Relaxed surfaces of InAg3Cd3 (I4mm)

Miller indices refer to the conventional cell with roughly a = 3.3 Å, c = 24.5 Å. A slab's termination, or an adsorbate's site, needn't be the most stable one. Unless it was free, the lattice is the bulk crystal's, which may come from another functional.

A (001) slab (3 Ag, 3 Cd and 1 In atoms), relaxed in r2SCAN with the first 3 atoms held:
7
Lattice="3.4795 0 0 0 3.4795 0 0 0 23.8492" pbc="T T F"
Cd 0 0 10.431
Ag 1.74 1.74 11.977
Cd 0 0 13.547
In 0 0 7.116
Ag 1.74 1.74 8.876
Ag 1.74 1.74 15.179
Cd 0 0 16.634
